Relaxed structures: amorphous Y0.9Zr0.1O0.94N0.4 on 4H-SiC

The learned potential PET-MAD made the insulator by melting and quenching. DFT then relaxed each cell, the stacks only partly.

A periodic stack with two interfaces, and hydrogen caps where the channel is cut (C120H24N20O44Si120Y36Zr4), relaxed in r2SCAN:
368
Lattice="9.2284 5.328 0 -9.2284 5.328 0 0 0 46.652" pbc="T T T"
Si 0.004 0.021 -0.001
Si -1.551 2.627 0.023
Si -3.093 5.275 0.047
Si -4.585 7.992 0.429
C 3.056 1.79 0.563
C -7.682 4.442 0.6
C -4.64 4.407 0.611
C -1.54 4.423 0.63
C 1.496 4.444 0.609
C -3.044 7.089 0.604
C -0.013 7.107 0.571
C 3.059 7.068 0.568
C 6.13 7.09 0.623
C -1.536 9.767 0.616
C -0.007 1.776 0.667
C 4.617 4.444 0.667
Si -3.078 1.776 2.501
Si -0.005 1.779 2.522
Si 3.066 1.774 2.54
Si -4.624 4.421 2.494
Si -1.534 4.432 2.506
Si 1.52 4.447 2.498
Si -3.056 7.101 2.541
Si 0 7.108 2.47
Si 3.068 7.099 2.479
Si -1.53 9.766 2.488
Si 1.544 9.761 2.483
Si 4.617 4.452 2.565
C -1.538 0.888 3.142
C 1.538 0.888 3.142
C -6.152 3.552 3.142
C -3.076 3.552 3.142
C 0 3.552 3.142
C 3.076 3.552 3.142
C 6.152 3.552 3.142
C -4.614 6.216 3.142
C -1.538 6.216 3.142
C 1.538 6.216 3.142
C 4.614 6.216 3.142
C 0 8.88 3.142
Si -1.538 0.888 5.036
Si 1.538 0.888 5.036
Si -6.152 3.552 5.036
Si -3.076 3.552 5.036
Si 0 3.552 5.036
Si 3.076 3.552 5.036
Si 6.152 3.552 5.036
Si -4.614 6.216 5.036
Si -1.538 6.216 5.036
Si 1.538 6.216 5.036
Si 4.614 6.216 5.036
Si 0 8.88 5.036
C -3.076 1.776 5.666
C 0 1.776 5.666
C 3.076 1.776 5.666
C -7.69 4.44 5.666
C -4.614 4.44 5.666
C -1.538 4.44 5.666
C 1.538 4.44 5.666
C 4.614 4.44 5.666
C 7.69 4.44 5.666
C -3.076 7.104 5.666
C 0 7.104 5.666
C 3.076 7.104 5.666
Si -3.076 1.776 7.554
Si 0 1.776 7.554
Si 3.076 1.776 7.554
Si -7.69 4.44 7.554
Si -4.614 4.44 7.554
Si -1.538 4.44 7.554
Si 1.538 4.44 7.554
Si 4.614 4.44 7.554
Si 7.69 4.44 7.554
Si -3.076 7.104 7.554
Si 0 7.104 7.554
Si 3.076 7.104 7.554
C 0 0 8.178
C -4.614 2.664 8.178
C -1.538 2.664 8.178
C 1.538 2.664 8.178
C 4.614 2.664 8.178
C -6.152 5.328 8.178
C -3.076 5.328 8.178
C 0 5.328 8.178
C 3.076 5.328 8.178
C 6.152 5.328 8.178
C -1.538 7.992 8.178
C 1.538 7.992 8.178
Si 0 0 10.071
Si -4.614 2.664 10.071
Si -1.538 2.664 10.071
Si 1.538 2.664 10.071
Si 4.614 2.664 10.071
Si -6.152 5.328 10.071
Si -3.076 5.328 10.071
Si 0 5.328 10.071
Si 3.076 5.328 10.071
Si 6.152 5.328 10.071
Si -1.538 7.992 10.071
Si 1.538 7.992 10.071
C -3.076 1.776 10.702
C 0 1.776 10.702
C 3.076 1.776 10.702
C -7.69 4.44 10.702
C -4.614 4.44 10.702
C -1.538 4.44 10.702
C 1.538 4.44 10.702
C 4.614 4.44 10.702
C 7.69 4.44 10.702
C -3.076 7.104 10.702
C 0 7.104 10.702
C 3.076 7.104 10.702
H -3.076 1.776 11.772
H 0 1.776 11.772
H 3.076 1.776 11.772
H -7.69 4.44 11.772
H -4.614 4.44 11.772
H -1.538 4.44 11.772
H 1.538 4.44 11.772
H 4.614 4.44 11.772
H 7.69 4.44 11.772
H -3.076 7.104 11.772
H 0 7.104 11.772
H 3.076 7.104 11.772
H -3.076 1.776 15.632
H 0 1.776 15.632
H 3.076 1.776 15.632
H -7.69 4.44 15.632
H -4.614 4.44 15.632
H -1.538 4.44 15.632
H 1.538 4.44 15.632
H 4.614 4.44 15.632
H 7.69 4.44 15.632
H -3.076 7.104 15.632
H 0 7.104 15.632
H 3.076 7.104 15.632
C -3.076 1.776 16.702
C 0 1.776 16.702
C 3.076 1.776 16.702
C -7.69 4.44 16.702
C -4.614 4.44 16.702
C -1.538 4.44 16.702
C 1.538 4.44 16.702
C 4.614 4.44 16.702
C 7.69 4.44 16.702
C -3.076 7.104 16.702
C 0 7.104 16.702
C 3.076 7.104 16.702
Si 0 0 17.333
Si -4.614 2.664 17.333
Si -1.538 2.664 17.333
Si 1.538 2.664 17.333
Si 4.614 2.664 17.333
Si -6.152 5.328 17.333
Si -3.076 5.328 17.333
Si 0 5.328 17.333
Si 3.076 5.328 17.333
Si 6.152 5.328 17.333
Si -1.538 7.992 17.333
Si 1.538 7.992 17.333
C 0 0 19.227
C -4.614 2.664 19.227
C -1.538 2.664 19.227
C 1.538 2.664 19.227
C 4.614 2.664 19.227
C -6.152 5.328 19.227
C -3.076 5.328 19.227
C 0 5.328 19.227
C 3.076 5.328 19.227
C 6.152 5.328 19.227
C -1.538 7.992 19.227
C 1.538 7.992 19.227
Si -3.076 1.776 19.85
Si 0 1.776 19.85
Si 3.076 1.776 19.85
Si -7.69 4.44 19.85
Si -4.614 4.44 19.85
Si -1.538 4.44 19.85
Si 1.538 4.44 19.85
Si 4.614 4.44 19.85
Si 7.69 4.44 19.85
Si -3.076 7.104 19.85
Si 0 7.104 19.85
Si 3.076 7.104 19.85
C -3.076 1.776 21.738
C 0 1.776 21.738
C 3.076 1.776 21.738
C -7.69 4.44 21.738
C -4.614 4.44 21.738
C -1.538 4.44 21.738
C 1.538 4.44 21.738
C 4.614 4.44 21.738
C 7.69 4.44 21.738
C -3.076 7.104 21.738
C 0 7.104 21.738
C 3.076 7.104 21.738
Si -1.538 0.888 22.369
Si 1.538 0.888 22.369
Si -6.152 3.552 22.369
Si -3.076 3.552 22.369
Si 0 3.552 22.369
Si 3.076 3.552 22.369
Si 6.152 3.552 22.369
Si -4.614 6.216 22.369
Si -1.538 6.216 22.369
Si 1.538 6.216 22.369
Si 4.614 6.216 22.369
Si 0 8.88 22.369
C -1.538 0.888 24.262
C 1.538 0.888 24.262
C -6.152 3.552 24.262
C -3.076 3.552 24.262
C 0 3.552 24.262
C 3.076 3.552 24.262
C 6.152 3.552 24.262
C -4.614 6.216 24.262
C -1.538 6.216 24.262
C 1.538 6.216 24.262
C 4.614 6.216 24.262
C 0 8.88 24.262
Si 7.683 4.448 24.834
Si -3.087 7.1 24.821
Si 0.016 7.09 24.849
Si -3.093 1.791 24.918
Si 0.007 1.774 24.935
Si 3.077 1.793 24.904
Si -4.605 4.441 24.926
Si -1.523 4.421 24.896
Si 1.543 4.431 24.929
Si 4.598 4.441 24.907
Si 1.534 9.768 24.885
Si 3.088 7.108 24.95
C -3.06 7.099 26.703
C 1.502 9.761 26.748
C -3.108 1.817 26.808
C 3.096 1.807 26.782
C -1.476 4.401 26.772
C 1.556 4.428 26.814
C 4.601 4.434 26.784
C 7.654 4.443 26.759
C -4.585 4.495 26.842
C 0.027 7.085 26.779
C -0.002 1.748 26.86
C 3.087 7.121 26.862
Si -1.52 7.972 26.946
Si -6.206 5.355 27.308
Si 6.087 5.373 27.346
Si -2.933 5.349 27.374
Si -1.558 2.638 27.462
Si 1.56 2.65 27.517
Si 0.04 5.301 27.454
Si 3.079 5.327 27.527
Si -4.559 7.989 27.461
Si 1.549 8.018 27.457
Si -0.035 10.606 27.454
Si -4.643 2.741 27.62
O -6.381 5.373 28.92
O 6.128 5.388 28.967
O -2.641 5.539 28.956
O -1.62 2.614 29.122
O 0.139 5.335 29.087
O 1.403 8.027 29.057
O -0.254 10.369 29.066
N 3.079 5.238 29.246
N -4.317 7.908 29.181
N 1.616 2.584 29.266
N -4.608 2.974 29.327
Y -4.496 5.193 29.863
Y -2.242 8.982 29.984
Zr 3.322 3.436 30.147
Y -0.087 3.52 30.384
Y 5.942 6.977 30.443
Y -7.91 5.674 30.485
Y 1.645 6.465 30.459
O -1.285 7.756 31.441
O -5.796 5.534 31.555
O 0.071 1.752 31.749
O 6.678 5.007 31.684
O 1.181 9.258 31.906
O 0.508 5.041 32
O 3.141 3.126 32.124
N 3.456 6.416 32.342
Y 3.237 8.675 32.294
O -3.122 2.897 32.485
Y -1.358 6.174 32.805
Y -0.736 9.428 32.905
Y 2.626 4.787 33.527
Y -5.719 6.556 33.462
Y 5.697 6.043 33.629
O -3.481 6.314 33.665
Y -0.345 2.337 33.775
N -5.622 4.332 34.183
Y -3.421 4.042 34.35
O 4.71 4.225 34.384
N 7.927 5.748 34.389
O 1.71 2.307 34.536
O -1.104 4.478 34.544
N -1.007 7.688 34.453
Y -3.253 8.002 35.181
O -3.706 2.15 35.359
Y -0.211 6.116 35.788
N 1.953 6.26 35.819
Y 2.729 8.533 35.847
Y 8.494 5.044 36.424
O -7.805 4.861 36.506
N -4.964 6.984 36.549
Y 2.01 1.696 36.587
O -2.314 8.899 37.188
Y -3.375 1.964 37.532
N -0.768 1.662 37.55
O -5.217 3.27 37.568
Zr 2.303 5.622 37.772
N 1.872 3.626 37.988
O -2.473 4.062 38.005
O 4.374 5.541 38.019
Y 4.712 3.325 38.08
Y -4.329 5.224 38.051
O -0.025 6.088 38.069
Zr -0.406 3.57 38.175
O -3.266 7.002 38.907
Y -1.28 7.772 38.91
O 0.022 9.406 39.557
O 2.366 6.346 39.745
O 6.216 6.924 39.849
N -0.388 3.337 40.119
Y -0.679 0.829 40.306
N 4.229 3.413 40.346
N -4.741 4.975 40.317
Y 1.917 3.123 40.505
Y -7.096 4.326 40.503
Y 4.429 5.77 40.456
Y -2.66 3.688 40.608
N 1.521 1.02 40.949
Zr -4.044 6.899 40.915
Y 0.603 6.283 41.005
O -1.633 6.803 41.099
O 1.371 8.056 42.081
O 1.42 4.777 42.265
O 7.856 5.582 42.303
O 4.429 6.768 42.374
N -2.297 3.83 42.721
N -4.151 6.699 42.91
Y -0.167 3.537 43.638
Y -4.489 4.444 43.612
Y -2.008 6.358 43.563
Y 6.407 6.735 43.567
Y -0.117 9.356 43.605
Y 2.682 6.654 43.705
Y 3.452 2.17 44.185
N -1.473 8.058 44.788
O -0.143 5.285 44.915
N -6.017 5.506 44.854
O 4.556 7.905 44.928
O 1.534 8.036 44.949
O 1.437 2.711 44.991
O 3.114 5.036 45.019
O 6.049 5.28 45.036
O 0.037 0.124 45.052
O -1.518 2.529 45.056
O -3.084 5.256 45.088
Si -6.153 5.305 46.527
Si -1.505 8.038 46.482
Si 1.457 2.687 46.637
Si -0.043 5.34 46.579
Si 3.055 5.26 46.632
Si 6.167 5.313 46.629
Si 1.521 8.002 46.59
Si 4.597 7.952 46.596

A periodic stack with two interfaces, and hydrogen caps where the channel is cut (C120H24N20O44Si120Y36Zr4), relaxed in r2SCAN:
368
Lattice="9.2284 5.328 0 -9.2284 5.328 0 0 0 47.4774" pbc="T T T"
Si 4.596 7.991 0.074
C -0.025 1.822 0.477
C -7.666 4.448 0.531
Si -3.043 5.371 0.514
C 3.082 1.78 0.615
C 1.565 4.442 0.594
C 4.62 4.435 0.601
C 0.008 7.088 0.632
C 3.069 7.101 0.636
C 6.124 7.087 0.63
C -1.517 9.761 0.586
C -4.595 4.456 0.672
C -1.514 4.458 0.675
C -3.066 7.147 0.659
Si -0.009 1.78 2.433
Si 3.066 1.781 2.496
Si -7.694 4.446 2.461
Si 1.55 4.44 2.486
Si 4.611 4.441 2.483
Si 0.007 7.105 2.503
Si 3.075 7.093 2.511
Si 6.151 7.087 2.498
Si -1.528 9.77 2.469
Si -4.62 4.437 2.582
Si -1.521 4.435 2.572
Si -3.073 7.126 2.571
C -1.538 0.888 3.142
C 1.538 0.888 3.142
C -6.152 3.552 3.142
C -3.076 3.552 3.142
C 0 3.552 3.142
C 3.076 3.552 3.142
C 6.152 3.552 3.142
C -4.614 6.216 3.142
C -1.538 6.216 3.142
C 1.538 6.216 3.142
C 4.614 6.216 3.142
C 0 8.88 3.142
Si -1.538 0.888 5.036
Si 1.538 0.888 5.036
Si -6.152 3.552 5.036
Si -3.076 3.552 5.036
Si 0 3.552 5.036
Si 3.076 3.552 5.036
Si 6.152 3.552 5.036
Si -4.614 6.216 5.036
Si -1.538 6.216 5.036
Si 1.538 6.216 5.036
Si 4.614 6.216 5.036
Si 0 8.88 5.036
C -3.076 1.776 5.666
C 0 1.776 5.666
C 3.076 1.776 5.666
C -7.69 4.44 5.666
C -4.614 4.44 5.666
C -1.538 4.44 5.666
C 1.538 4.44 5.666
C 4.614 4.44 5.666
C 7.69 4.44 5.666
C -3.076 7.104 5.666
C 0 7.104 5.666
C 3.076 7.104 5.666
Si -3.076 1.776 7.554
Si 0 1.776 7.554
Si 3.076 1.776 7.554
Si -7.69 4.44 7.554
Si -4.614 4.44 7.554
Si -1.538 4.44 7.554
Si 1.538 4.44 7.554
Si 4.614 4.44 7.554
Si 7.69 4.44 7.554
Si -3.076 7.104 7.554
Si 0 7.104 7.554
Si 3.076 7.104 7.554
C 0 0 8.178
C -4.614 2.664 8.178
C -1.538 2.664 8.178
C 1.538 2.664 8.178
C 4.614 2.664 8.178
C -6.152 5.328 8.178
C -3.076 5.328 8.178
C 0 5.328 8.178
C 3.076 5.328 8.178
C 6.152 5.328 8.178
C -1.538 7.992 8.178
C 1.538 7.992 8.178
Si 0 0 10.071
Si -4.614 2.664 10.071
Si -1.538 2.664 10.071
Si 1.538 2.664 10.071
Si 4.614 2.664 10.071
Si -6.152 5.328 10.071
Si -3.076 5.328 10.071
Si 0 5.328 10.071
Si 3.076 5.328 10.071
Si 6.152 5.328 10.071
Si -1.538 7.992 10.071
Si 1.538 7.992 10.071
C -3.076 1.776 10.702
C 0 1.776 10.702
C 3.076 1.776 10.702
C -7.69 4.44 10.702
C -4.614 4.44 10.702
C -1.538 4.44 10.702
C 1.538 4.44 10.702
C 4.614 4.44 10.702
C 7.69 4.44 10.702
C -3.076 7.104 10.702
C 0 7.104 10.702
C 3.076 7.104 10.702
H -3.076 1.776 11.772
H 0 1.776 11.772
H 3.076 1.776 11.772
H -7.69 4.44 11.772
H -4.614 4.44 11.772
H -1.538 4.44 11.772
H 1.538 4.44 11.772
H 4.614 4.44 11.772
H 7.69 4.44 11.772
H -3.076 7.104 11.772
H 0 7.104 11.772
H 3.076 7.104 11.772
H -3.076 1.776 15.632
H 0 1.776 15.632
H 3.076 1.776 15.632
H -7.69 4.44 15.632
H -4.614 4.44 15.632
H -1.538 4.44 15.632
H 1.538 4.44 15.632
H 4.614 4.44 15.632
H 7.69 4.44 15.632
H -3.076 7.104 15.632
H 0 7.104 15.632
H 3.076 7.104 15.632
C -3.076 1.776 16.702
C 0 1.776 16.702
C 3.076 1.776 16.702
C -7.69 4.44 16.702
C -4.614 4.44 16.702
C -1.538 4.44 16.702
C 1.538 4.44 16.702
C 4.614 4.44 16.702
C 7.69 4.44 16.702
C -3.076 7.104 16.702
C 0 7.104 16.702
C 3.076 7.104 16.702
Si 0 0 17.333
Si -4.614 2.664 17.333
Si -1.538 2.664 17.333
Si 1.538 2.664 17.333
Si 4.614 2.664 17.333
Si -6.152 5.328 17.333
Si -3.076 5.328 17.333
Si 0 5.328 17.333
Si 3.076 5.328 17.333
Si 6.152 5.328 17.333
Si -1.538 7.992 17.333
Si 1.538 7.992 17.333
C 0 0 19.227
C -4.614 2.664 19.227
C -1.538 2.664 19.227
C 1.538 2.664 19.227
C 4.614 2.664 19.227
C -6.152 5.328 19.227
C -3.076 5.328 19.227
C 0 5.328 19.227
C 3.076 5.328 19.227
C 6.152 5.328 19.227
C -1.538 7.992 19.227
C 1.538 7.992 19.227
Si -3.076 1.776 19.85
Si 0 1.776 19.85
Si 3.076 1.776 19.85
Si -7.69 4.44 19.85
Si -4.614 4.44 19.85
Si -1.538 4.44 19.85
Si 1.538 4.44 19.85
Si 4.614 4.44 19.85
Si 7.69 4.44 19.85
Si -3.076 7.104 19.85
Si 0 7.104 19.85
Si 3.076 7.104 19.85
C -3.076 1.776 21.738
C 0 1.776 21.738
C 3.076 1.776 21.738
C -7.69 4.44 21.738
C -4.614 4.44 21.738
C -1.538 4.44 21.738
C 1.538 4.44 21.738
C 4.614 4.44 21.738
C 7.69 4.44 21.738
C -3.076 7.104 21.738
C 0 7.104 21.738
C 3.076 7.104 21.738
Si -1.538 0.888 22.369
Si 1.538 0.888 22.369
Si -6.152 3.552 22.369
Si -3.076 3.552 22.369
Si 0 3.552 22.369
Si 3.076 3.552 22.369
Si 6.152 3.552 22.369
Si -4.614 6.216 22.369
Si -1.538 6.216 22.369
Si 1.538 6.216 22.369
Si 4.614 6.216 22.369
Si 0 8.88 22.369
C -1.538 0.888 24.262
C 1.538 0.888 24.262
C -6.152 3.552 24.262
C -3.076 3.552 24.262
C 0 3.552 24.262
C 3.076 3.552 24.262
C 6.152 3.552 24.262
C -4.614 6.216 24.262
C -1.538 6.216 24.262
C 1.538 6.216 24.262
C 4.614 6.216 24.262
C 0 8.88 24.262
Si -3.087 1.785 24.829
Si 4.6 4.429 24.846
Si -1.531 9.764 24.841
Si 0.008 1.784 24.889
Si -7.682 4.437 24.92
Si -4.602 4.449 24.933
Si -1.543 4.43 24.912
Si 1.541 4.434 24.894
Si -6.153 7.091 24.895
Si -3.072 7.1 24.916
Si 3.063 7.114 24.92
Si -0.012 7.089 24.963
C 6.102 7.094 26.728
C -0.004 1.782 26.765
C -1.556 4.377 26.797
C 1.565 4.402 26.76
C 4.578 4.407 26.76
C -4.56 4.456 26.845
C 7.697 4.466 26.761
C -6.16 7.066 26.763
C -3.068 7.131 26.786
C 3.053 7.121 26.811
C 1.539 9.755 26.825
C -0.043 7.061 26.942
Si 6.106 5.31 26.965
Si 0.015 0.031 27.383
Si -1.583 2.585 27.4
Si 1.562 2.627 27.411
Si 0.008 5.169 27.411
Si -6.112 5.313 27.438
Si -4.636 7.938 27.423
Si 4.593 8.002 27.426
Si 3.058 5.337 27.453
Si -1.613 8.067 27.537
Si -2.972 5.399 27.563
Si 1.514 7.985 27.558
O -0.063 0.076 29.014
O -1.741 2.248 29.002
O 0.048 4.83 29.032
O 1.566 2.545 29.061
O -4.548 2.657 29.07
O -6.057 5.241 29.09
N 3.101 5.344 29.122
N -4.74 7.908 29.093
N -2.717 5.646 29.243
N -1.702 8.435 29.249
N 1.465 8.037 29.297
Y -0.322 6.726 29.97
Y 7.146 5.346 30.149
Y -0.143 2.931 30.329
Y -7.675 4.699 30.306
Y 3.17 3.687 30.407
Y -4.159 4.454 30.45
Y 3.197 7.058 30.39
Zr -3.3 7.616 30.381
N 5.568 4.143 31.481
O -0.748 0.976 31.551
O -6.181 3.708 31.641
O 1.425 3.48 31.75
O -3.87 6.218 31.798
N -3.133 3.318 32.228
N -0.333 6.489 32.172
O 3.295 6.13 32.475
Y -2.272 5.332 32.981
Y -1.797 1.948 33.32
Y 1.074 4.897 33.285
Y 4.076 8.045 33.422
Y 4.667 4.735 33.588
Y 0.277 8.046 33.818
N -0.745 3.734 34.147
N 5.61 6.557 34.544
O 2.262 8.02 34.665
O 2.652 4.575 34.875
O -2.794 5.704 35.061
N -0.098 6.423 35.238
O -0.835 9.254 35.227
O 5.4 3.999 35.773
Zr -1.101 4.672 35.868
Y -2.322 7.62 35.92
Y 1.966 6.478 36.181
Zr 5.716 5.879 36.486
Y 2.551 3.101 36.639
Y 0.178 10.026 37.007
N 1.313 1.291 37.304
O 0.727 4.373 37.288
O 3.98 6.523 37.294
O -2.014 3.537 37.37
O 7.551 5.802 37.503
O -2.197 6.624 37.814
O 1.045 7.921 37.756
O 4.004 2.488 38.045
O -5.306 4.494 38.118
Y -0.293 2.519 38.361
Y -3.303 4.555 38.898
Y -0.251 6.408 38.918
Y -6.337 6.208 39.038
Y 3.046 8.074 38.956
Y -3.406 8.11 39.426
O 1.141 2.214 40.159
O -1.25 4.179 40.185
O 4.93 4.514 40.157
O -4.085 6.18 40.312
O 1.674 6.194 40.285
N -1.285 7.555 40.441
N -4.446 2.812 40.512
N -7.15 4.354 40.531
Y 3.969 5.818 41.393
Y 0.75 4.199 41.491
Y 0.678 7.901 41.634
Y 0.917 0.621 41.763
Y -2.528 2.691 41.845
Zr -5.504 4.004 41.937
Y -2.433 6.327 42.029
O -0.301 2.451 42.632
O -0.099 5.947 42.711
O 5.747 6.253 42.704
O 2.599 4.416 42.876
O 0.02 9.605 42.942
N -3.517 4.333 42.957
N 2.732 7.887 43.021
O -6.583 5.944 43.063
O -3.447 7.795 43.242
Y 3.641 2.525 44.054
Y 1.399 6.009 44.443
Y -1.909 9.311 44.39
Y -7.469 4.327 44.629
Y 4.797 6.517 44.644
Y -0.215 2.14 44.848
Y -3.491 4.548 45.112
N -0.013 0.008 45.587
O 1.726 2.694 45.722
N -1.968 3.038 45.728
N 6.145 5.274 45.688
O 0.014 5.217 45.839
O -5.829 5.322 45.807
O 3.125 5.434 45.775
O -1.534 7.825 45.832
O 1.505 7.829 45.818
O -4.73 2.885 45.925
O -4.539 7.858 45.856
Si 9.211 5.333 47.298
Si -1.674 2.724 47.385
Si 1.59 2.686 47.381
Si 0.025 5.324 47.45
Si 3.103 5.331 47.431
Si 6.166 5.298 47.371
Si -6.103 5.363 47.432
Si -1.498 7.98 47.434
Si 4.612 2.669 47.451
Si 1.53 7.959 47.459
